Relaxed point defects in ZrLi4O4 (Cmcm)

Each is one defect in a periodic cell, named by the atoms that it adds and removes. Nearby atoms may have rearranged, and its site needn't be the most stable one. Unless it was free, the lattice is the bulk crystal's, which may come from another functional.

F in place of one O atom (FLi32O31Zr8, charge +1), loosely relaxed in r2SCAN:
72
Lattice="0 7.2867 -6.4008 0 7.2867 6.4008 8.162 0 -6.4008" pbc="T T T"
Li 6.884 7.293 -9.613
O 6.438 3.757 -8.007
Zr 8.155 4.747 -8.02
Li 5.241 5.498 -8.01
O 2.347 7.409 -7.985
O 5.811 7.399 -8.007
Zr 4.08 8.375 -7.99
Li 6.988 9.145 -7.992
O 6.438 11.043 -7.999
Zr 8.156 12.032 -7.986
O 4.068 5.112 -6.492
O 8.157 8.754 -6.489
Li 5.316 3.623 -6.439
Li 1.28 7.288 -6.379
Li 6.885 7.267 -6.406
Li 5.378 10.932 -6.385
O 4.077 9.443 -6.318
Li 5.205 1.781 -4.802
Zr 8.088 2.608 -4.802
O 6.366 3.5 -4.803
Li 1.165 5.414 -4.802
Li 6.965 5.443 -4.802
Zr 4.084 6.134 -4.806
O 2.379 7.149 -4.802
O 5.8 7.137 -4.802
Li 3.003 8.953 -4.801
Li 5.278 9.055 -4.801
O 6.464 10.801 -4.803
Li 7.01 12.712 -4.802
O 4.06 2.133 -3.26
O 0.006 5.818 -3.273
O 4.077 9.442 -3.283
Li 2.788 3.629 -3.192
Li 5.317 3.623 -3.166
Li 1.28 7.287 -3.225
Li 6.885 7.267 -3.199
O 0.006 8.828 -3.188
Li 5.379 10.932 -3.22
O 4.069 5.112 -3.116
O 8.158 8.754 -3.119
Li 2.903 10.931 -3.108
O 4.074 12.429 -3.149
Li 1.168 1.852 -1.61
O 1.71 3.745 -1.569
Li 2.906 5.523 -1.613
Li 5.241 5.498 -1.597
O 2.347 7.409 -1.62
O 5.812 7.398 -1.598
Zr 4.08 8.377 -1.612
Li 1.168 9.138 -1.596
Li 6.988 9.145 -1.615
O 1.71 11.031 -1.635
Li 2.906 12.811 -1.593
Li 2.902 3.645 -0.096
O 4.073 5.143 -0.059
O 0.006 1.543 -0.019
Li 1.278 7.291 -0.031
Li 6.885 7.294 0.008
Li 2.788 10.915 -0.013
O 0.011 5.736 0.098
O 4.06 9.418 0.058
O 0.006 13.104 0.071
F 1.815 3.597 1.597
Li 1.157 5.603 1.599
Zr 4.089 6.218 1.598
O 2.339 7.175 1.598
O 5.813 7.194 1.598
Li 2.897 9.075 1.599
Zr 0.008 9.789 1.597
O 1.715 10.8 1.599
O 0.011 5.735 3.101
Li 1.279 7.291 3.227

F in place of one O atom (FLi32O31Zr8, charge -1), loosely relaxed in r2SCAN:
72
Lattice="0 7.2867 -6.4008 0 7.2867 6.4008 8.162 0 -6.4008" pbc="T T T"
O 8.12 5.72 -9.658
Li 6.813 7.221 -9.609
O 8.14 8.712 -9.485
O 6.448 3.723 -7.963
O 2.341 7.38 -7.988
O 5.804 7.418 -7.964
Zr 4.063 8.36 -8.006
Li 6.995 9.114 -8.008
O 6.448 11.01 -8.043
Li 5.283 5.503 -7.942
O 8.137 1.422 -6.525
O 4.078 5.11 -6.466
Li 5.37 10.923 -6.458
Li 5.318 3.61 -6.384
O 8.152 5.877 -6.352
Li 1.231 7.248 -6.406
Li 6.889 7.327 -6.386
O 4.033 9.422 -6.335
O 8.12 13.004 -6.345
Li 5.133 1.558 -4.802
Zr 7.808 2.348 -4.805
O 6.353 3.676 -4.804
Li 1.138 5.409 -4.801
Li 7.009 5.45 -4.803
Zr 4.098 6.149 -4.803
O 2.34 7.075 -4.802
O 5.79 7.198 -4.802
Li 2.837 8.97 -4.801
Li 5.196 9.093 -4.802
Zr 8.143 9.867 -4.803
O 6.372 10.783 -4.802
Li 6.921 12.679 -4.801
O 4.042 2.129 -3.266
O 8.152 5.873 -3.253
O 4.034 9.423 -3.268
Li 2.798 3.635 -3.21
Li 5.319 3.61 -3.222
Li 1.231 7.249 -3.198
Li 6.889 7.324 -3.219
O 4.079 5.11 -3.141
Li 5.371 10.925 -3.147
Li 2.883 10.958 -3.121
O 4.173 12.433 -2.999
Li 5.282 5.502 -1.663
Zr 0.003 12.008 -1.658
Li 1.161 1.867 -1.562
O 1.751 3.781 -1.613
Li 2.938 5.5 -1.633
O 2.342 7.381 -1.617
O 5.803 7.416 -1.64
Zr 4.063 8.361 -1.597
Li 6.994 9.114 -1.6
Li 1.163 9.155 -1.644
O 1.751 11.067 -1.592
Li 2.938 12.786 -1.572
Zr 0.003 4.722 -1.544
O 4.172 5.145 -0.205
Li 2.881 3.67 -0.084
O 0.011 8.814 -0.063
Li 6.812 7.22 0.004
Li 1.282 7.317 -0.006
Li 2.798 10.922 0.006
O 4.042 9.416 0.064
F 2.48 4.323 1.599
Li 1.074 5.467 1.597
Zr 3.964 5.987 1.598
O 5.686 6.982 1.599
O 2.367 7.186 1.598
Li 2.883 9.054 1.6
O 1.724 10.818 1.599
Li 1.281 7.314 3.202
O 0.011 8.81 3.256

F in place of one O atom (FLi32O31Zr8, atomic moments summing to 0.6 μB), loosely relaxed in r2SCAN:
72
Lattice="0 7.2867 -6.4008 0 7.2867 6.4008 8.162 0 -6.4008" pbc="T T T"
Li 6.909 7.319 -9.61
O 6.424 3.785 -8.007
Zr 8.153 4.767 -7.988
Li 5.246 5.481 -8.02
O 2.35 7.388 -7.998
O 5.816 7.381 -8.022
Zr 4.086 8.345 -8.001
Li 7.002 9.175 -7.99
O 6.424 11.072 -8.003
Zr 8.153 12.051 -8.016
O 4.072 5.107 -6.509
O 8.158 8.809 -6.463
Li 5.3 3.604 -6.441
Li 1.267 7.309 -6.404
Li 6.87 7.3 -6.398
Li 5.373 10.926 -6.397
O 8.145 5.859 -6.349
O 4.134 9.404 -6.34
Li 5.176 1.763 -4.804
Zr 8.014 2.536 -4.808
O 6.259 3.435 -4.805
Li 1.167 5.447 -4.803
Li 6.982 5.352 -4.805
Zr 4.086 6.103 -4.806
O 2.376 7.111 -4.804
O 5.78 7.129 -4.804
Li 3.017 8.913 -4.803
Li 5.291 9.049 -4.803
F 2.004 10.453 -4.803
O 6.434 10.832 -4.804
Li 6.991 12.736 -4.802
O 4.026 2.12 -3.258
O 0 5.803 -3.27
O 8.146 5.855 -3.258
O 4.135 9.404 -3.265
Li 2.789 3.639 -3.187
Li 5.301 3.604 -3.169
Li 1.266 7.311 -3.205
Li 6.87 7.297 -3.211
Li 5.373 10.926 -3.212
O 4.055 12.395 -3.156
O 4.072 5.106 -3.102
O 8.157 8.806 -3.149
O 0.026 8.861 -3.081
Li 2.883 10.863 -3.144
Li 1.172 1.895 -1.622
O 1.731 3.792 -1.577
Li 2.896 5.49 -1.597
Li 5.246 5.48 -1.591
O 2.35 7.389 -1.611
O 5.817 7.379 -1.586
Zr 4.086 8.344 -1.605
Li 1.173 9.181 -1.588
Li 7.001 9.173 -1.621
O 1.731 11.079 -1.63
Li 2.897 12.777 -1.614
O 0.024 1.571 -0.131
Li 2.883 3.577 -0.063
O 4.056 5.109 -0.055
Li 1.267 7.326 -0.03
Li 6.908 7.318 0.002
Li 2.789 10.925 -0.02
O 4.026 9.406 0.053
O 0 13.088 0.067
Li 1.055 5.607 1.596
Zr 4.068 6.181 1.595
O 2.329 7.16 1.597
O 5.79 7.162 1.597
Li 2.879 9.07 1.598
Zr 0.006 9.875 1.594
O 1.742 10.837 1.597
Li 1.267 7.324 3.223

F in place of one O atom (FLi32O31Zr8, charge +1), loosely relaxed in HSE06:
72
Lattice="0 7.2867 -6.4008 0 7.2867 6.4008 8.162 0 -6.4008" pbc="T T T"
Li 6.886 7.252 -9.623
O 8.161 8.75 -9.541
Li 6.929 9.153 -8.163
O 6.446 3.773 -8.002
Li 5.233 5.503 -8.018
O 2.366 7.417 -7.996
O 5.805 7.433 -8.013
Zr 4.073 8.409 -7.994
O 6.468 11.026 -7.982
O 8.16 1.487 -6.465
O 4.085 5.152 -6.456
Li 5.367 3.657 -6.39
Li 6.797 7.183 -6.441
Li 1.281 7.284 -6.393
Li 5.346 10.934 -6.403
O 4.083 9.451 -6.326
Li 5.256 1.791 -4.798
O 6.464 3.53 -4.793
Li 1.161 5.414 -4.815
Li 7.021 5.426 -4.784
Zr 4.103 6.207 -4.8
O 2.377 7.164 -4.802
O 5.832 7.207 -4.811
Li 2.913 9.082 -4.798
Li 5.214 9.077 -4.786
O 6.492 10.752 -4.797
Li 7.009 12.705 -4.814
O 4.094 2.166 -3.259
O 0.005 5.766 -3.278
O 4.077 9.451 -3.259
Li 2.816 3.646 -3.188
Li 5.36 3.663 -3.205
Li 1.28 7.253 -3.224
Li 6.87 7.277 -3.175
Li 2.804 10.948 -3.202
Li 5.35 10.933 -3.188
O 4.09 5.15 -3.142
O 8.161 8.788 -3.092
O 4.071 12.435 -3.142
Li 1.23 9.148 -1.758
Li 1.171 1.862 -1.557
O 1.717 3.768 -1.601
Zr 0 4.752 -1.597
Li 2.929 5.506 -1.617
Li 5.235 5.518 -1.587
O 2.357 7.436 -1.613
O 5.795 7.413 -1.595
Zr 4.087 8.412 -1.591
Li 6.989 9.153 -1.557
O 1.692 11.02 -1.58
Zr 0 12.049 -1.6
Li 2.927 12.81 -1.587
O 4.074 5.152 -0.056
F 0 8.711 -0.14
Li 2.799 3.656 0.01
Li 1.368 7.184 -0.04
Li 6.885 7.283 0.007
Li 2.819 10.933 -0.003
O 0.004 5.834 0.056
O 4.089 9.451 0.076
O 0.005 13.08 0.069
Zr 0.004 2.527 1.598
O 1.706 3.526 1.608
Li 1.149 5.422 1.617
Zr 4.065 6.209 1.604
O 2.337 7.209 1.589
O 5.792 7.159 1.599
Li 2.955 9.08 1.615
O 1.676 10.748 1.603
Zr 0.004 9.774 1.669
O 0.004 5.814 3.14
Li 1.296 7.277 3.225

F in place of one O atom (FLi32O31Zr8, atomic moments summing to 0.5 μB), relaxed in HSE06:
72
Lattice="0 7.2867 -6.4008 0 7.2867 6.4008 8.162 0 -6.4008" pbc="T T T"
Li 6.884 7.296 -9.629
Zr 8.16 4.75 -8.077
Li 6.948 9.183 -8.12
O 6.421 3.797 -7.991
Li 5.248 5.496 -8.005
O 2.368 7.388 -7.987
O 5.813 7.437 -8.006
Zr 4.072 8.385 -8.006
O 6.446 11.056 -8.015
F 8.16 8.869 -6.648
O 4.077 5.135 -6.471
O 8.161 1.481 -6.42
Li 5.357 3.658 -6.401
Li 1.277 7.266 -6.377
Li 6.848 7.256 -6.424
Li 5.349 10.909 -6.415
O 4.057 9.434 -6.35
Li 5.25 1.782 -4.809
O 6.442 3.545 -4.805
Li 1.161 5.364 -4.791
Li 7.013 5.447 -4.821
Zr 4.091 6.176 -4.806
O 2.383 7.163 -4.799
O 5.81 7.163 -4.81
Li 2.919 9.074 -4.809
Li 5.234 9.069 -4.818
O 6.387 10.7 -4.832
Li 7.005 12.651 -4.791
O 4.102 2.145 -3.267
O 0.004 5.869 -3.279
O 4.069 9.43 -3.267
Li 2.819 3.626 -3.2
Li 5.352 3.657 -3.214
Li 1.281 7.297 -3.228
Li 6.881 7.275 -3.172
Li 2.813 10.942 -3.212
Li 5.347 10.913 -3.201
O 4.077 5.137 -3.136
O -0.001 8.805 -3.148
O 4.084 12.422 -3.134
O 8.161 8.743 -2.958
Li 1.212 9.18 -1.717
O 1.742 3.794 -1.589
Li 2.914 5.498 -1.605
Li 5.238 5.49 -1.597
O 2.35 7.441 -1.605
O 5.792 7.384 -1.587
Zr 4.088 8.388 -1.605
O 1.715 11.052 -1.614
Zr 0 12.04 -1.597
Li 2.925 12.78 -1.596
Li 1.172 1.872 -1.515
Li 6.99 9.163 -1.515
O 4.084 5.136 -0.071
Li 2.809 3.658 0
O 0.004 5.823 0.018
Li 1.318 7.257 -0.022
Li 6.887 7.265 0.023
Li 2.817 10.908 -0.014
O 4.114 9.433 0.052
O 0.004 13.062 0.082
Zr 0.004 2.575 1.601
O 1.728 3.542 1.597
Li 1.155 5.444 1.58
Zr 4.079 6.172 1.599
O 2.36 7.164 1.59
O 5.784 7.158 1.601
Li 2.935 9.07 1.583
O 1.783 10.698 1.571
Zr 0.006 9.876 1.888
O 0.003 5.788 3.131
Li 1.284 7.275 3.227

F in place of one O atom (FLi32O31Zr8, charge -1), loosely relaxed in HSE06:
72
Lattice="0 7.2867 -6.4008 0 7.2867 6.4008 8.162 0 -6.4008" pbc="T T T"
Li 6.884 7.333 -9.634
Zr 8.158 4.719 -8.163
Li 6.966 9.147 -8.106
Li 5.245 5.501 -7.968
O 2.371 7.397 -7.982
O 5.783 7.428 -8.021
Zr 4.067 8.402 -7.989
O 6.441 11.031 -7.991
Zr 8.159 12.005 -7.964
O 6.358 3.846 -7.937
O 4.043 5.138 -6.453
Li 5.33 3.671 -6.376
Li 6.899 7.218 -6.434
Li 1.274 7.31 -6.391
Li 5.378 10.916 -6.38
O 4.091 9.439 -6.323
Li 5.225 1.8 -4.791
O 6.393 3.534 -4.779
Li 7.001 5.422 -4.831
Li 1.169 5.451 -4.798
Zr 4.082 6.167 -4.785
O 5.8 7.126 -4.813
O 2.383 7.183 -4.803
Li 2.944 9.091 -4.792
Li 5.301 9.068 -4.811
O 6.393 10.802 -4.788
Li 6.996 12.739 -4.798
O 4.072 2.152 -3.256
O 0.004 5.935 -3.296
O 4.097 9.44 -3.256
Li 2.82 3.663 -3.168
Li 5.346 3.652 -3.188
Li 6.887 7.243 -3.184
Li 1.282 7.334 -3.234
O 0 8.849 -3.209
Li 2.82 10.939 -3.187
Li 5.345 10.951 -3.167
O 4.096 5.144 -3.107
O 4.068 12.432 -3.108
Li 1.198 9.146 -1.706
Li 2.919 5.503 -1.567
Li 5.243 5.498 -1.58
O 2.38 7.43 -1.621
O 5.791 7.393 -1.58
Zr 4.092 8.401 -1.589
O 1.721 11.03 -1.592
Li 2.92 12.789 -1.581
Li 1.163 1.914 -1.548
O 1.803 3.845 -1.537
Li 7.002 9.203 -1.547
F 0.001 8.576 -0.446
O 4.118 5.139 -0.052
O 0 1.523 -0.036
Li 2.837 3.671 0.023
Li 1.266 7.219 -0.035
Li 6.892 7.308 0.01
Li 2.788 10.915 0.018
O 0.003 5.69 0.068
O 4.079 9.438 0.078
O 0.004 13.106 0.068
Zr 0.007 2.646 1.567
O 1.777 3.534 1.621
Li 1.165 5.421 1.57
Zr 4.088 6.169 1.615
O 2.365 7.127 1.586
O 5.785 7.177 1.599
Li 2.865 9.071 1.588
O 1.777 10.796 1.608
Zr 0.006 10.061 2.124
O 0.003 5.715 3.148
Li 1.277 7.245 3.214
O -0.001 8.625 3.415
